Relaxed crystal structures

LiMgAu (P3m1), relaxed in r2SCAN:
{"group": "P3m1", "cell": {"a": 4.518, "c": 5.691}, "sites": [["Li", "1a", 0, 0, 0], ["Li", "1b", "1/3", "2/3", 0.1665], ["Mg", "1a", 0, 0, 0.4874], ["Mg", "1c", "2/3", "1/3", 0.8103], ["Au", "1b", "1/3", "2/3", 0.675], ["Au", "1c", "2/3", "1/3", 0.2944]]}

ZnSnAs2 (I-42d), no spin, relaxed in r2SCAN:
{"group": "I-42d", "cell": {"a": 5.866, "c": 11.769}, "sites": [["Zn", "4a", 0, 0, 0], ["Sn", "4b", 0, 0, 0.5], ["As", "8d", 0.2266, 0.25, 0.125]]}
